Relaxed structures from a DFT study of these cases:
- the reaction GaCl3* + PMe3(g) → GaCl3(PMe3)* at a top Ga atom (originally bonded to 3 O) on bare β-Ga2O3(010)
- the reaction GaCl3(PMe3)* + 3 H* (on O) → Ga vacancy holding 3 H + GaCl3(PMe3)(g) at a top Ga atom (originally bonded to 3 O) on bare β-Ga2O3(010)
- the reaction Ga* + 3 HCl(g) + PMe3(g) → Ga vacancy holding 3 H + GaCl3(PMe3)(g) at a top Ga atom (originally bonded to 3 O) on bare β-Ga2O3(010)
- the etch reaction 1/2 Ga2O3(s) + 3 HCl(g) + PMe3(g) → GaCl3(PMe3)(g) + 1.5 H2O(g) of bulk Ga2O3 (C2/m)
- a top Ga atom (originally bonded to 3 O) carrying 3 Cl (the surface has 3 H on its O atoms) on bare β-Ga2O3(010)
- a top Ga atom (originally bonded to 3 O) carrying 3 Cl and 1 PMe3 (the surface has 3 H on its O atoms) on bare β-Ga2O3(010)

They can include metastable forms and reference structures, such as a clean host or a free molecule. Learned potentials proposed many of the starting structures, and made any amorphous part.

A slab (C3Cl3Ga48H12O72P), relaxed in r2SCAN+rVV10 with the first 40 atoms held:
139
Lattice="11.595 0 0 -2.9132 11.8541 0 0 0 27.5" pbc="T T F"
O 1.456 0.069 6.014
O 7.253 0.069 6.014
O 1.499 3.641 6.036
O 7.296 3.641 6.036
O 4.134 3.983 6
O 9.931 3.983 6
O -1.263 7.878 6
O 4.535 7.878 6
O 1.372 8.219 6.035
O 7.17 8.219 6.035
O 1.416 11.791 6.014
O 7.213 11.791 6.014
Ga 1.415 1.8 6.404
Ga 7.213 1.8 6.404
Ga -0.049 4.481 6.366
Ga 5.748 4.481 6.366
Ga 2.92 7.38 6.366
Ga 8.718 7.38 6.366
Ga 1.456 10.06 6.404
Ga 7.253 10.06 6.404
Ga 4.34 0.983 7.488
Ga 10.137 0.983 7.488
Ga 3.006 4.064 7.471
Ga 8.803 4.064 7.471
Ga -0.135 7.796 7.471
Ga 5.663 7.796 7.471
Ga -1.469 10.877 7.488
Ga 4.329 10.877 7.488
O 0.099 5.854 7.574
O 5.896 5.854 7.574
O 2.772 6.006 7.574
O 8.57 6.006 7.574
O 0.068 2.008 7.723
O 5.866 2.008 7.723
O 2.818 2.07 7.684
O 8.616 2.07 7.684
O 0.053 9.79 7.684
O 5.85 9.79 7.684
O 2.803 9.852 7.722
O 8.6 9.852 7.722
O 4.192 4.076 9.037
O 9.99 4.092 9.025
O -1.348 7.789 9.031
O 4.292 0.019 9.123
O 10.103 0.012 9.124
O 1.571 3.876 9.087
O 7.345 3.869 9.127
O 4.486 7.813 9.066
O 1.291 7.993 9.108
O -1.421 11.822 9.12
O 4.357 11.809 9.128
Ga 1.348 1.881 9.237
Ga 0.023 4.903 9.178
Ga 5.804 4.918 9.176
Ga 8.635 6.931 9.189
Ga 2.862 6.971 9.171
O 7.114 8.009 9.163
Ga 1.536 9.977 9.191
Ga 7.136 1.867 9.281
Ga 7.339 9.976 9.272
Ga 2.985 4.03 10.509
Ga 8.809 3.989 10.495
Ga -0.171 7.79 10.487
O 2.777 2.065 10.629
O 8.616 2.069 10.587
Ga 5.662 7.871 10.57
O 0.058 9.778 10.635
Ga 4.304 1.016 10.685
Ga 10.135 1.031 10.66
O 0.157 1.869 10.717
O 0.053 5.922 10.68
O 8.59 5.91 10.692
O 2.875 5.956 10.662
O 5.871 5.97 10.668
O 5.897 9.798 10.703
O 2.722 9.94 10.725
Ga 4.332 10.81 10.676
Ga -1.468 10.902 10.703
O 5.932 1.841 10.773
O 8.53 10.014 10.804
O 1.537 3.955 12.007
O 4.259 3.995 11.985
O 10.012 4.021 12.01
O -1.355 7.849 12.041
O 7.248 3.783 12.136
O 1.465 7.97 12.091
Ga 1.365 9.948 12.072
Ga 5.791 4.913 12.177
O 4.497 7.885 12.158
O 1.375 11.825 12.249
O 1.551 0.013 12.278
O 9.995 0.055 12.315
Ga 1.277 1.962 12.328
Ga -0.009 4.932 12.294
Ga 2.952 6.864 12.275
Ga 8.714 6.856 12.287
O 7.253 8.024 12.277
O 4.455 11.837 12.251
Ga 7.517 9.992 12.422
Ga 6.843 1.866 12.49
H 5.414 11.763 12.472
Ga 8.726 4.01 13.334
Ga 2.946 4.126 13.331
Ga 0.011 7.712 13.323
Ga 5.733 7.85 13.536
O -0.001 2.281 13.61
O 2.74 2.358 13.61
O 0.264 9.52 13.628
Ga 10.135 1.319 13.718
O 6.037 5.958 13.69
Ga 4.06 1.083 13.85
O 8.524 2.232 13.758
O 3.003 5.85 13.769
O 8.531 5.762 13.773
O -0.01 5.993 13.769
O 8.972 10.074 13.838
O 5.68 1.848 13.892
H 7.037 5.858 13.913
O 6.206 9.684 13.857
Ga -0.943 10.951 13.863
H 3.225 10.915 14.223
H 8.682 9.682 14.679
O 3.042 0.033 14.95
H 2.831 9.39 15.071
C 2.882 10.473 15.165
H 1.889 10.866 15.421
Cl 10.195 0.314 15.743
H 7.114 1.322 15.701
Cl 4.858 7.793 15.674
Ga 6.123 10.014 15.663
P 4.088 10.895 16.427
C 6.946 0.823 16.659
Cl 7.792 9.094 16.744
H 5.949 1.094 17.014
H 7.7 1.133 17.382
H 3.544 9.05 17.868
C 3.556 10.133 17.976
H 2.551 10.488 18.215
H 4.239 10.409 18.779

A molecule (C3Cl3GaH9P), relaxed in r2SCAN+rVV10:
17
C3Cl3GaH9P
Ga -1.078 1.617 -1.146
Cl 0.478 2.482 -2.38
Cl -2.602 0.531 -2.237
Cl -1.832 2.923 0.408
P 0.052 -0.078 0.056
C 1.403 0.593 1.05
C -1.056 -0.951 1.186
C 0.768 -1.315 -1.049
H 0.997 1.324 1.749
H 2.106 1.102 0.39
H 1.918 -0.196 1.599
H -0.526 -1.73 1.734
H -1.481 -0.232 1.887
H -1.869 -1.394 0.61
H -0.03 -1.76 -1.644
H 1.286 -2.094 -0.487
H 1.467 -0.822 -1.724
